Relaxed structures: amorphous SiO2/HfO2 with an oxide layer of 50% Ca and 50% Li

Each slab has the added oxide between SiO2 below and HfO2 above. Learned potentials melted, quenched and relaxed it. DFT then relaxed only its middle, for up to 12 steps.

A slab (Ca4Hf24Li4O102Si24), relaxed in r2SCAN:
158
Lattice="10.5 0 0 0 10.5 0 0 0 28" pbc="T T F"
O 7.79 6.24 5.32
O 10.41 6.859 5.311
O 4.939 6.402 5.372
O 6.233 4.165 5.546
O 9.533 4.225 5.651
O 2.525 7.428 5.695
O 0.733 9.463 5.682
O 2.498 0.951 5.861
O 7.831 2.153 5.942
Si 6.339 5.727 5.876
Si 9.263 5.832 5.903
O 10.414 1.648 5.967
Si 0.988 7.881 6.031
O 5.089 1.95 6.104
Si 1.001 0.464 6.309
Si 6.422 2.822 6.413
Si 9.294 2.764 6.377
Si 3.802 6.824 6.487
Si 3.625 1.691 6.772
O 2.949 3.075 7.259
O 3.467 5.588 7.521
O 6.349 5.993 7.482
O 9.305 6.053 7.527
O 4.55 7.909 7.453
O 0.857 7.606 7.633
O 0.977 0.293 7.914
O 1.061 4.887 7.87
O 3.947 0.714 8.006
O 9.174 3.035 8
O 6.599 3.22 8
O 7.126 8.416 7.957
Si 2.572 4.368 8.133
Si 5.906 7.375 8.188
Si 0.24 6.236 8.263
O 9.079 9.995 8.646
O 6.504 0.295 8.75
Si 7.905 3.385 8.977
Si 7.565 9.588 8.976
Si 0.085 10.329 9.177
Si 4.982 0.546 9.287
O 2.747 4.007 9.663
O 8.136 4.764 9.774
O 10.214 6.361 9.805
O 5.753 7.096 9.765
O 0.774 9.078 9.945
O 7.766 2.311 10.185
O 4.535 9.764 10.161
O 0 1.02 10.29
O 5.152 1.783 10.377
O 7.464 9.073 10.487
Si 8.958 5.795 10.712
Si 6.638 7.772 10.963
Si 6.553 1.993 11.279
Si 2.492 3.944 11.269
O 7.799 6.744 11.338
Si 1.393 8.787 11.421
Li 8.745 1.16 11.511
O 2.926 8.275 11.466
O 1.827 2.437 11.63
O 1.607 5.236 11.637
Si 4.287 9.173 11.678
Si 0.712 1.242 11.775
Li 5.295 5.012 11.82
O 3.838 4.003 12.046
O 9.631 5.345 12.119
O 5.522 8.13 12.064
O 1.413 10.281 12.134
O 7.053 0.81 12.159
O 6.383 3.348 12.186
O 0.537 7.633 12.151
Si 0.577 6.04 12.585
O 10.057 1.498 12.808
O 4.103 10.238 12.814
Ca 3.931 1.947 12.986
O 6.107 5.42 13.556
Si 6.347 3.816 13.798
O 0.662 5.885 14.156
O 5.017 3.194 14.438
Ca 2.631 9.895 14.54
Ca 9.351 0.41 14.684
O 7.661 3.542 14.665
Ca 8.972 5.687 14.82
O 0.495 9.295 14.904
O 2.982 1.608 15.021
Hf 5.652 6.587 15.162
O 7.407 7.435 15.181
O 3.916 7.622 15.192
Li 2.11 5.982 15.337
Hf 3.964 2.802 16.193
O 2.65 4.388 16.401
O 5.877 4.941 16.432
O 9.138 1.821 16.457
O 5.846 2.077 16.646
O 9.151 4.494 16.68
Hf 0.446 8.584 16.715
O 9.1 9.711 16.673
O 5.948 9.758 16.682
Hf 7.593 3.071 16.823
O 2.346 9.675 16.795
Li 0.119 3.094 17.043
O 1.897 7.048 17.047
O 9.548 7.126 16.967
O 5.644 7.361 17.095
Hf 7.519 8.347 17.12
Hf 3.757 8.174 17.225
O 3.765 1.505 17.819
Hf 5.748 0.567 18.1
O 0.617 1.543 18.1
Hf 9.261 0.58 18.192
Hf 2.429 5.297 18.161
Hf 9.18 5.607 18.289
Hf 5.734 5.683 18.348
Hf 2.206 0.442 18.402
O 7.538 1.583 18.368
O 3.893 6.651 18.546
O 7.52 6.762 18.454
O 4.133 4.196 18.633
O 7.478 4.262 18.612
O 0.537 4.667 18.637
O 0.467 9.516 18.612
O 4.072 9.589 18.701
O 7.564 9.601 18.72
O 2.282 2.535 20.282
O 5.78 2.534 20.282
O 9.281 2.534 20.283
O 2.279 7.784 20.283
O 5.781 7.784 20.285
O 9.281 7.785 20.285
O 2.284 5.06 20.475
O 5.781 5.059 20.478
O 9.282 5.058 20.482
O 2.282 10.31 20.478
O 5.784 10.309 20.477
O 9.281 10.308 20.482
Hf 0.533 3.946 20.766
Hf 4.032 3.945 20.767
Hf 7.53 3.946 20.767
Hf 0.532 9.195 20.769
Hf 4.032 9.197 20.767
Hf 7.531 9.195 20.771
Hf 2.283 1.282 21.865
Hf 5.782 1.28 21.865
Hf 9.282 1.281 21.867
Hf 2.283 6.53 21.865
Hf 5.781 6.53 21.867
Hf 9.283 6.53 21.868
O 0.532 2.572 22.236
O 4.031 2.574 22.238
O 7.528 2.572 22.237
O 0.532 7.82 22.24
O 4.028 7.824 22.237
O 7.531 7.823 22.243
O 0.532 0.133 22.292
O 4.033 0.133 22.292
O 7.531 0.133 22.296
O 0.535 5.38 22.291
O 4.032 5.383 22.294
O 7.53 5.384 22.291

A slab (Ca4Hf24Li4O102Si24), relaxed in r2SCAN:
158
Lattice="10.5 0 0 0 10.5 0 0 0 28" pbc="T T F"
O 7.074 5.351 5.282
O 8.519 3.264 5.353
O 4.987 6.878 5.442
O 9.658 9.838 5.474
O 0.181 1.954 5.622
O 0.359 4.674 5.634
O 10.15 7.222 5.645
O 5.812 2.971 5.72
O 2.232 6.563 5.712
O 7.643 7.976 5.723
O 3.707 4.437 5.757
Si 6.57 6.749 5.933
Si 9.993 3.36 6.045
Si 7.146 3.866 5.951
Si 3.713 6.039 6.105
Si 9.18 8.419 6.15
Si 0.732 6.16 6.214
Si 0.029 0.477 6.273
O 3.584 1.677 6.365
Si 4.358 3.107 6.454
O 1.559 10.446 6.482
Si 2.772 0.63 7.324
O 6.54 6.491 7.521
O 7.267 3.893 7.575
O 9.779 0.637 7.718
O 9.819 3.483 7.656
O 3.912 6.239 7.709
O 0.684 6.24 7.844
O 9.44 8.628 7.769
O 3.672 9.899 7.925
O 4.418 3.445 8.025
Si 8.556 4.02 8.53
Si 5.299 6.483 8.533
O 2.139 1.494 8.552
Si 9.726 9.904 8.794
O 8.817 5.601 8.853
O 5.251 7.997 9.1
Si 10.323 6.047 9.224
Si 4.363 9.333 9.29
O 0.705 10 9.448
Si 4.691 3.805 9.584
O 5.377 5.327 9.642
O 5.261 0.036 9.857
Si 1.358 0.924 9.853
O 5.772 2.685 10.047
O 8.699 3.288 9.971
O 0.476 4.693 9.961
O 8.759 10.093 10.076
O 0.12 7.215 10.221
O 3.216 8.775 10.324
O 0.523 2.145 10.424
O 3.379 3.937 10.483
Ca 2.429 6.098 10.455
Si 5.658 1.28 10.844
Si 10.15 3.484 10.759
O 2.241 0.52 11.17
O 7.065 0.893 11.533
Si 8.45 0.077 11.63
Li 9.781 7.891 11.75
Si 2.619 9.494 11.685
O 4.553 1.439 11.974
Ca 2.59 2.7 12.207
O 1.313 8.681 12.167
O 10.121 3.727 12.304
O 9.505 0.904 12.514
O 8.266 9.18 12.492
O 2.476 6.332 12.609
O 3.671 9.482 12.864
Li 8.599 4.181 13.219
Si 1.41 7.351 13.194
O 10.323 7.084 13.432
Hf 4.797 0.494 13.85
O 6.036 9.22 13.897
O 6.913 4.671 14.04
Si 7.616 9.162 14.034
O 3.214 1.781 14.172
O 6.03 1.977 14.223
Hf 9.724 1.403 14.498
O 1.771 7.85 14.712
Ca 4.078 7.93 14.742
Si 6.769 3.262 14.819
O 8.253 7.902 14.825
O 0.887 2.462 14.922
O 8.385 2.857 14.862
O 8.135 10.448 14.941
O 0.301 10.171 15.091
Hf 10.289 8.139 15.272
Si 2.435 2.441 15.43
O 4.162 10.015 15.487
O 3.091 3.857 15.808
Ca 7.778 5.749 15.853
O 6.087 3.665 16.286
O 5.79 6.471 16.615
O 9.891 6.609 16.578
O 2.546 1.418 16.735
O 9.553 1.334 16.766
O 2.913 6.395 16.812
Hf 4.395 4.927 16.944
O 6.113 0.856 16.975
Hf 7.921 0.025 17.142
Hf 0.851 0.215 17.107
Li 1.002 5.383 17.202
O 9.982 9.149 17.284
Hf 4.116 0.001 17.396
O 2.266 9.382 17.653
O 7.585 8.7 17.842
O 0.638 3.785 18.085
O 4.637 8.737 18.17
O 7.888 3.526 18.281
Hf 6.158 2.497 18.357
O 4.515 3.672 18.398
Hf 6.139 7.394 18.399
Hf 9.537 7.493 18.384
Hf 2.8 7.554 18.397
Hf 9.671 2.649 18.472
Li 2.461 2.97 18.758
O 7.916 6.37 18.841
O 0.909 6.763 18.822
O 0.639 1.033 18.878
O 7.925 0.988 18.881
O 4.415 6.277 18.9
O 4.533 1.117 18.955
O 2.649 2.316 20.537
O 6.154 2.313 20.536
O 9.652 2.316 20.54
O 2.649 7.567 20.538
O 6.154 7.563 20.534
O 9.655 7.564 20.534
O 2.652 5.037 20.733
O 6.152 5.035 20.727
O 9.653 5.036 20.735
O 2.651 10.288 20.735
O 6.153 10.285 20.73
O 9.652 10.287 20.73
Hf 0.9 0.902 21.022
Hf 4.403 0.9 21.019
Hf 7.902 0.902 21.02
Hf 0.903 6.152 21.022
Hf 4.402 6.151 21.018
Hf 7.903 6.15 21.016
Hf 2.652 3.564 22.122
Hf 6.152 3.565 22.119
Hf 9.652 3.564 22.126
Hf 2.651 8.815 22.123
Hf 6.153 8.813 22.119
Hf 9.651 8.814 22.12
O 0.902 2.27 22.497
O 4.402 2.268 22.491
O 7.903 2.27 22.496
O 0.903 4.713 22.549
O 4.403 4.71 22.545
O 7.899 4.713 22.547
O 0.9 7.519 22.497
O 4.404 7.517 22.492
O 7.903 7.519 22.489
O 0.899 9.962 22.547
O 4.403 9.959 22.546
O 7.901 9.961 22.547

A slab (Ca4Hf24Li4O102Si24), relaxed in r2SCAN:
158
Lattice="10.5 0 0 0 10.5 0 0 0 28" pbc="T T F"
O 1.726 0.815 5.335
O 8.563 4.352 5.389
O 4.494 1.259 5.534
O 8.873 7.211 5.468
O 9.904 9.843 5.457
O 7.326 1.817 5.659
O 9.898 2.016 5.694
O 2.766 3.223 5.716
O 5.592 3.574 5.941
Si 0.227 0.651 5.997
Si 2.967 1.622 6.027
Si 8.208 5.837 6.045
O 6.58 5.995 5.998
Si 8.563 2.838 6.075
Si 5.797 2.002 6.202
O 1.761 5.754 6.221
Si 9.53 8.482 6.284
Si 2.728 4.519 6.67
Si 5.654 4.928 6.806
O 0.451 7.987 6.838
O 4.114 5.325 6.931
Si 1.43 6.865 7.372
O 8.553 8.902 7.497
O 0.432 0.506 7.613
O 2.876 1.287 7.622
O 8.64 5.703 7.616
O 8.455 3.114 7.688
O 5.712 1.647 7.773
O 2.737 7.598 8.002
O 2.188 3.916 8.085
O 6.353 4.644 8.252
Si 7.969 4.474 8.462
Si 1.719 0.686 8.597
O 0.811 6.047 8.624
O 6.681 10.021 8.915
Si 8.082 9.222 8.995
Si 6.058 1.008 9.194
Si 1.399 4.665 9.286
O 4.654 8.166 9.332
O 2.276 9.789 9.302
O 7.308 7.825 9.403
Si 3.053 8.335 9.376
O 0.161 3.716 9.796
O 1.614 1.634 9.901
O 8.191 4.801 10.029
O 4.795 0.592 10.145
O 6.969 2.031 10.062
O 9.154 9.462 10.133
Si 5.932 7.804 10.24
O 2.439 4.784 10.564
Si 0.501 2.478 10.812
O 2.59 7.64 10.769
O 6.103 6.318 10.893
Si 7.696 5.766 11.268
O 10.212 1.237 11.393
O 8.7 7.059 11.424
Si 9.272 8.553 11.512
O 5.719 8.831 11.492
O 0.389 8.527 11.642
Si 5.173 10.402 11.591
Si 6.848 2.161 11.726
Ca 1.783 0.044 11.937
Si 1.548 7.462 12.037
O 1.166 3.212 12.134
Si 1.864 4.684 12.13
O 0.875 5.984 12.124
O 6.5 0.599 12.179
O 5.639 3.029 12.263
O 8.252 2.406 12.444
O 3.901 10.367 12.522
O 7.447 5.041 12.627
Ca 5.143 5.059 12.622
O 8.691 9.382 12.75
Hf 9.332 0.766 13.273
O 2.872 4.894 13.373
O 2.231 7.952 13.374
O 0.629 0.25 13.755
Ca 4.405 8.541 13.771
O 6.292 7.362 14.118
Li 7.668 8.62 14.147
Ca 7.47 3.462 14.379
Li 1.026 9.098 14.605
O 8.682 1.612 14.919
O 5.066 5.269 14.979
Si 6.41 6.243 15.268
O 7.705 5.339 15.463
Hf 3.055 5.314 15.575
O 3.6 9.14 15.606
O 8.061 9.587 15.677
Li 2.577 0.178 15.882
O 2.724 3.605 16.399
O 1.032 9.464 16.42
O 6.774 2.596 16.516
O 1.506 6.458 16.493
Hf 8.065 0.909 16.704
O 6.42 7.042 16.74
O 3.911 6.519 16.916
Hf 2.767 8.275 17.108
O 10.002 1.562 17.326
Li 8.314 5.408 17.262
Hf 7.931 8.499 17.377
O 6.356 10.347 17.461
O 9.277 7.06 17.56
O 2.905 10.332 17.836
O 9.826 4.519 18.118
O 9.147 9.886 18.119
Hf 0.633 10.309 18.114
Hf 0.451 6.343 18.243
Hf 2.949 3.25 18.326
Hf 6.146 3.174 18.278
O 4.55 4.51 18.362
Hf 5.378 6.564 18.424
O 4.528 1.867 18.542
O 4.237 8.288 18.637
Hf 4.789 10.262 18.579
O 7.772 1.903 18.829
Hf 9.773 2.779 18.84
O 1.339 8.259 18.786
O 1.456 1.754 18.906
O 6.982 4.976 18.852
O 1.841 4.847 18.956
O 6.83 8.163 19.008
O 0.452 3.178 20.546
O 0.45 6.68 20.547
O 0.449 10.178 20.547
O 5.702 3.178 20.552
O 5.699 6.681 20.552
O 5.698 10.179 20.553
O 2.98 3.179 20.745
O 8.229 3.18 20.749
O 2.978 6.679 20.746
O 8.227 6.682 20.75
O 2.977 10.18 20.746
O 8.226 10.18 20.749
Hf 1.866 1.43 21.03
Hf 7.115 1.43 21.038
Hf 1.867 4.928 21.03
Hf 7.117 4.93 21.036
Hf 1.865 8.429 21.03
Hf 7.114 8.431 21.039
Hf 4.452 3.178 22.136
Hf 9.704 3.179 22.134
Hf 4.45 6.678 22.136
Hf 9.703 6.68 22.133
Hf 4.449 10.179 22.137
Hf 9.702 10.179 22.134
O 0.497 1.43 22.501
O 5.746 1.429 22.509
O 0.498 4.927 22.501
O 5.747 4.928 22.506
O 0.498 8.43 22.504
O 5.745 8.429 22.511
O 3.305 1.43 22.559
O 8.557 1.43 22.562
O 3.306 4.929 22.56
O 8.559 4.932 22.561
O 3.305 8.429 22.558
O 8.558 8.431 22.562

A slab (Ca4Hf24Li4O102Si24), relaxed in r2SCAN:
158
Lattice="10.5 0 0 0 10.5 0 0 0 28" pbc="T T F"
O 9.453 1.031 5.325
O 2.692 1.472 5.338
O 0.976 9.902 5.317
O 9.105 8.671 5.524
O 3.424 9.337 5.51
O 3.265 4.152 5.56
O 4.354 6.725 5.583
O 8.498 3.562 5.707
Si 9.963 10.041 5.837
Si 2.359 10.477 5.932
O 0.69 3.065 5.956
O 5.934 4.643 5.995
Si 9.647 2.476 6.12
Si 2.338 2.895 6.088
O 8.193 6.123 6.051
Si 4.397 5.188 6.198
Si 4.208 8.184 6.33
Si 7.524 4.675 6.435
O 5.645 8.907 6.609
Si 8.807 7.499 6.657
O 10.143 7.243 7.52
O 9.979 10.101 7.459
O 2.252 0.192 7.564
O 2.799 2.696 7.644
O 9.347 2.107 7.683
O 3.351 7.867 7.683
O 7.481 0.161 7.811
O 3.961 5.355 7.767
O 7.769 8.031 7.764
Si 6.704 9.219 7.794
O 7.533 4.379 8.022
Si 9.003 0.622 8.24
Si 2.952 1.328 8.509
Si 3.072 6.487 8.519
O 1.5 6.109 8.652
O 4.458 0.77 8.773
Si 0.452 7.372 8.871
O 1.205 8.813 9.203
O 5.969 9.079 9.197
Si 7.303 3.978 9.589
O 9.512 0.106 9.759
O 2.135 1.467 9.917
O 7.637 2.352 9.871
Si 5.098 10.257 9.87
O 5.685 4.065 9.986
O 3.512 6.788 10.045
O 9.847 7.793 10.116
Si 0.011 9.361 10.202
O 8.187 4.902 10.489
O 3.872 9.438 10.482
O 6.046 0.485 10.918
Si 3.78 7.962 11.12
Si 7.138 1.648 11.277
O 3.695 2.9 11.363
Si 2.433 1.905 11.476
Si 5.109 3.703 11.472
Ca 8.376 6.638 11.655
O 0.524 9.859 11.659
Li 9.992 1.278 11.769
O 5.128 7.567 11.886
O 6.232 2.72 12.133
O 1.042 2.446 12.165
O 2.564 8.227 12.182
O 2.765 0.537 12.339
O 8.261 1.158 12.272
O 4.944 4.983 12.41
Si 1.875 9.662 12.624
Si 5.371 6.431 13.06
O 9.835 7.144 13.207
O 0.43 4.697 13.293
O 6.915 6.554 13.416
Si 1.1 3.267 13.702
O 2.645 3.218 14.048
Si 0.123 6.074 14.107
O 4.303 6.626 14.238
O 1.706 9.529 14.188
Ca 7.235 1.556 14.358
Li 4.052 4.277 14.682
Ca 3.532 1.248 14.823
O 1.493 6.63 14.797
O 0.232 2.554 14.873
O 5.348 2.727 14.939
Ca 8.222 7.669 14.89
O 4.367 9.599 14.879
Hf 3.025 8.039 15.013
O 7.283 9.887 15.262
O 9.713 5.866 15.459
Li 9.029 10.092 16.119
Hf 5.659 9.575 16.422
O 7.464 1.822 16.565
O 4.373 7.768 16.614
O 2.214 1.204 16.698
O 4.309 4.689 16.654
O 4.925 0.951 16.835
O 6.941 4.68 16.843
O 6.899 7.756 16.784
O 1.898 8.153 16.753
Hf 0.661 2.505 16.928
Hf 5.696 2.917 16.869
O 1.395 4.56 16.902
Hf 0.549 6.529 16.936
O 9.668 8.378 16.878
O 10.009 0.766 17.241
Hf 5.562 6.196 17.271
Li 0.802 9.812 17.284
O 9.554 3.136 18.064
Hf 8.361 1.335 18.24
O 9.486 6.202 18.228
Hf 3.373 0.956 18.332
Hf 2.964 4.516 18.28
Hf 8.276 7.976 18.261
O 4.253 2.851 18.395
Hf 8.257 4.596 18.368
Hf 3.15 8.117 18.395
O 4.489 9.632 18.374
O 7.532 9.9 18.497
O 4.239 6.266 18.721
O 1.711 6.401 18.731
O 1.754 2.772 18.771
O 7.027 2.889 18.84
O 6.981 6.335 18.847
O 1.926 9.84 18.833
O 2.965 1.096 20.447
O 8.215 1.095 20.449
O 2.964 4.59 20.445
O 8.214 4.592 20.45
O 2.963 8.095 20.442
O 8.212 8.093 20.448
O 0.437 1.098 20.643
O 5.686 1.091 20.637
O 0.435 4.594 20.641
O 5.686 4.588 20.642
O 0.435 8.095 20.643
O 5.685 8.089 20.639
Hf 1.554 2.846 20.931
Hf 6.804 2.84 20.93
Hf 1.549 6.343 20.927
Hf 6.8 6.339 20.93
Hf 1.551 9.846 20.929
Hf 6.802 9.841 20.93
Hf 4.219 1.089 22.03
Hf 9.467 1.095 22.034
Hf 4.215 4.587 22.031
Hf 9.467 4.592 22.034
Hf 4.213 8.089 22.028
Hf 9.464 8.092 22.033
O 2.923 2.844 22.406
O 8.173 2.843 22.407
O 2.919 6.345 22.398
O 8.169 6.346 22.405
O 2.921 9.841 22.402
O 8.17 9.843 22.405
O 0.115 2.846 22.46
O 5.365 2.836 22.456
O 0.111 6.342 22.456
O 5.36 6.338 22.454
O 0.112 9.845 22.454
O 5.363 9.84 22.452

A slab (Ca4Hf24Li4O102Si24), relaxed in r2SCAN:
158
Lattice="10.5 0 0 0 10.5 0 0 0 28" pbc="T T F"
O 9.097 1.572 5.185
O 8.231 4.339 5.273
O 7.171 6.848 5.275
O 8.261 9.441 5.33
O 0.413 10.182 5.574
Si 9.341 0.075 5.836
O 5.529 4.785 5.945
O 3.192 10.084 5.926
Si 8.939 3.014 5.977
Si 7.1 5.345 5.955
Si 7.196 8.347 5.963
O 5.653 8.899 5.98
O 5.599 0.946 6.159
O 2.897 3.779 6.398
O 10.487 3.394 6.487
Si 4.717 10.113 6.546
Si 1.708 10.411 6.558
O 1.726 1.472 6.996
O 7.702 2.66 7
Si 4.393 4.19 7.004
Si 1.526 3.075 7.062
Si 6.295 1.896 7.297
O 9.164 0.213 7.454
O 7.541 5.536 7.515
O 7.702 8.119 7.492
O 5.116 2.912 7.699
O 1.435 9.415 7.814
O 4.138 5.215 8.236
O 4.487 10.1 8.155
O 6.744 0.899 8.489
Si 7.386 6.855 8.459
O 1.603 3.578 8.595
O 3.365 7.63 8.584
Si 8.28 0.438 8.774
O 5.848 6.997 8.957
Si 2.204 8.654 9.042
Si 4.348 6.491 9.162
O 3.33 1.798 9.489
Si 3.974 0.301 9.573
O 7.839 9.582 9.575
O 8.393 6.939 9.709
O 9.104 1.315 9.87
Si 2.156 2.833 9.929
O 1.229 7.717 9.895
O 2.788 9.797 10.026
O 0.988 1.996 10.648
Si 8.223 8.413 10.599
O 5.096 0.361 10.721
O 4.218 6.054 10.714
O 2.576 4.014 10.927
O 9.718 8.864 10.986
Si 9.981 1.766 11.171
Si 0.458 7.882 11.294
Ca 8.691 5.37 11.657
Si 3.459 5.073 11.785
O 7.314 7.943 11.777
O 9.312 3.039 11.887
O 0.02 6.482 11.881
Si 5.055 0.373 12.348
O 10.234 0.688 12.443
O 1.245 8.81 12.429
O 4.497 4.096 12.624
Li 7.703 2.58 12.785
O 6.455 1.041 12.895
O 3.918 1.467 12.924
O 2.74 5.993 12.854
O 4.619 9.497 13.002
Si 0.273 9.836 13.244
O 7.435 5.228 13.417
Li 1.069 6.585 13.361
Ca 5.899 7.718 13.375
Si 4.074 2.904 13.691
O 9.554 8.881 13.759
Ca 0.51 2.285 14.302
O 2.639 3.237 14.366
Li 3.396 10.325 14.395
O 1.029 10.455 14.555
O 7.896 2.654 14.746
O 7.059 9.415 14.651
O 5.337 2.918 14.763
Hf 6.658 1.024 14.933
Ca 2.983 5.428 14.974
Si 8.595 9.209 15.024
Hf 7.011 4.437 15.073
O 0.836 6.145 15.11
O 5.43 6.21 15.181
O 4.871 0.181 15.617
O 9.053 0.169 15.577
O 8.943 8.102 16.19
O 8.59 5.151 16.379
O 0.162 2.029 16.601
Hf 10.2 6.479 16.582
Hf 0.34 10.31 16.703
O 2.216 0.455 16.826
O 6.63 1.178 17.062
O 6.23 4.657 17.121
Hf 5.332 6.557 17.097
O 0.908 8.348 17.062
O 3.555 5.595 17.245
O 6.564 8.284 17.151
O 4.001 8.186 17.309
Hf 5.307 9.88 17.346
O 0.683 4.615 17.367
Li 5.402 3.037 17.675
Si 0.08 3.139 17.73
O 9.174 10.163 18.191
O 3.631 3.026 18.305
O 9.104 3.114 18.376
Hf 7.767 4.862 18.416
Hf 2.733 1.247 18.539
Hf 2.446 4.692 18.522
O 9.089 6.615 18.501
Hf 2.367 8.45 18.46
Hf 8.091 8.375 18.459
Hf 7.875 1.295 18.576
O 3.993 10.264 18.796
O 1.161 2.839 18.959
O 6.504 6.473 18.968
O 1.677 6.594 19.012
O 1.292 10.132 19.018
O 6.72 10.056 19.035
O 6.722 3.021 19.068
O 2.54 1.296 20.645
O 2.542 4.8 20.646
O 2.542 8.298 20.65
O 7.792 1.304 20.651
O 7.792 4.794 20.651
O 7.791 8.298 20.65
O 0.013 1.298 20.84
O 5.264 1.299 20.84
O 0.015 4.799 20.842
O 5.264 4.797 20.844
O 0.013 8.299 20.844
O 5.265 8.297 20.845
Hf 1.129 3.049 21.126
Hf 6.382 3.048 21.136
Hf 1.13 6.549 21.132
Hf 6.379 6.547 21.134
Hf 1.129 10.048 21.13
Hf 6.379 10.05 21.132
Hf 3.793 1.297 22.23
Hf 9.045 1.298 22.235
Hf 3.792 4.796 22.232
Hf 9.045 4.797 22.235
Hf 3.794 8.297 22.233
Hf 9.044 8.298 22.234
O 2.499 3.049 22.6
O 7.75 3.051 22.614
O 2.499 6.548 22.607
O 7.75 6.549 22.607
O 2.499 10.052 22.605
O 7.749 10.052 22.605
O 4.94 3.046 22.659
O 10.193 3.047 22.655
O 4.94 6.546 22.658
O 10.191 6.548 22.658
O 4.94 10.047 22.656
O 10.191 10.048 22.658

A slab (Ca4Hf24Li4O102Si24), relaxed in r2SCAN:
158
Lattice="10.5 0 0 0 10.5 0 0 0 28" pbc="T T F"
O 8.393 4.509 5.206
O 8.244 7.063 5.196
O 7.973 9.884 5.28
O 0.347 5.81 5.417
O 7.394 2.097 5.548
O 5.726 4.216 5.681
O 3.001 4.612 5.71
Si 9.213 5.822 5.732
O 9.852 1.128 5.884
Si 7.237 3.66 5.984
Si 8.273 8.459 6.037
Si 8.248 0.815 6.056
O 0.649 3.451 6.127
Si 1.443 4.853 6.22
O 4.195 2.248 6.317
Si 4.308 3.884 6.404
O 9.821 8.393 6.474
Si 0.405 1.994 6.764
O 1.873 1.411 7.015
O 1.326 9.439 7.284
Si 3.43 1.327 7.405
O 9.158 5.789 7.359
O 7.431 8.527 7.453
O 3.8 10.243 7.509
O 7.784 0.582 7.61
O 7.485 3.846 7.597
O 1.698 5.361 7.751
Si 0.031 8.687 7.877
O 4.382 4.26 8.008
O 3.086 7.684 8.071
Si 2.68 9.255 8.132
O 10.147 2.132 8.16
Si 8.338 4.94 8.455
Si 7.905 9.722 8.491
Si 1.965 6.646 8.69
O 0.535 7.417 8.747
Li 7.395 2.207 8.826
O 9.495 9.501 8.821
O 3.798 1.893 8.877
Si 4.552 3.273 9.329
O 7.308 5.886 9.261
O 9.376 4.325 9.497
O 2.273 9.77 9.61
Si 9.948 2.703 9.691
O 5.398 7.865 9.697
O 6.006 2.86 9.804
O 7.062 9.916 9.848
O 2.334 6.031 10.159
O 8.676 1.961 10.272
Si 6.268 6.571 10.279
O 3.556 3.915 10.424
O 0.763 3.085 10.493
Si 6.192 8.846 10.749
O 5.288 5.527 10.953
Ca 0.367 5.215 11.141
Si 1.688 9.853 11.115
O 0.315 0.21 11.233
Si 3.681 5.36 11.341
O 7.102 7.588 11.312
Ca 6.846 1.56 11.541
O 1.465 8.37 11.625
O 5.413 9.745 11.787
Ca 2.472 2.41 11.871
O 2.849 0.101 11.963
O 3.493 6.798 12.184
O 4.797 1.632 12.498
Si 4.338 0.132 12.72
Si 10.148 0.709 12.683
O 3.361 4.387 12.692
Si 2.113 7.413 12.761
O 8.546 0.608 12.988
O 0.884 6.356 13.012
O 0.269 2.176 13.05
O 0.464 10.332 13.812
O 2.329 8.065 14.227
O 4.199 9.986 14.152
Si 3.246 4.057 14.321
O 2.574 2.576 14.354
O 6.864 5.732 14.725
Hf 1.009 1.381 14.939
O 2.371 5.218 14.925
O 7.375 8.908 15.04
O 4.676 3.926 15.108
Hf 8.031 0.281 15.164
O 6.702 1.738 15.218
Ca 7.861 3.702 15.157
Hf 1.009 6.644 15.198
Hf 8.115 7.138 15.46
O 9.967 7.924 15.497
O 9.68 1.473 15.621
O 9.771 5.341 15.629
Hf 3.49 9.11 15.842
O 1.978 0.101 16.222
O 4.598 7.499 16.322
Hf 5.401 5.615 16.374
Hf 5.069 2.305 16.542
O 4.958 0.177 16.633
O 1.954 7.569 16.683
O 1.014 3.893 16.917
Li 0.426 8.832 16.876
O 6.367 3.938 17.043
Si 10.072 4.533 17.053
O 7.401 6.385 17.129
O 8.037 0.105 17.202
O 8.86 3.449 17.167
O 3.578 5.024 17.266
O 3.26 2.206 17.485
Li 9.398 1.503 17.57
Hf 6.323 0.044 18.12
O 3.292 9.174 18.074
Hf 3.397 7.051 18.216
Hf 2.239 0.414 18.278
O 5.726 1.968 18.444
Hf 2.379 3.869 18.416
O 9.777 5.383 18.406
O 0.5 9.883 18.393
Hf 7.726 4.613 18.54
O 5.249 6.135 18.549
Li 6.691 7.373 18.486
O 1.136 2.06 18.903
O 1.959 5.899 19.06
O 5.989 8.91 19.084
O 7.404 6.199 19.739
O 8.844 3.424 19.933
O 9.524 7.59 19.866
O 3.839 3.913 20.133
O 6.47 0.532 20.242
Hf 10.265 9.443 20.207
O 3.857 0.534 20.293
O 9.177 0.636 20.27
O 6.368 3.979 20.252
O 3.907 7.383 20.257
O 1.085 4.006 20.476
Hf 0.416 6.002 20.458
Hf 5.347 2.26 20.628
Hf 0.015 2.204 20.735
Hf 5.453 5.793 20.658
O 1.157 0.347 20.8
O 1.179 7.951 21.006
Hf 5.254 9.473 20.971
Hf 8.028 7.215 21.33
O 6.053 7.741 21.46
Hf 7.939 3.907 21.654
O 9.332 5.639 21.666
Hf 7.807 0.593 21.807
Hf 2.633 4.009 21.778
O 8.767 9.114 21.769
Hf 2.733 0.729 21.939
Hf 2.873 7.356 21.915
O 6.701 2.345 22.137
O 3.98 2.33 22.169
O 4.058 5.621 22.177
O 6.902 5.581 22.156
O 1.604 5.764 22.22
O 1.502 2.339 22.341
O 9.176 2.263 22.288
O 3.434 9.31 22.364
O 6.191 10.15 22.546
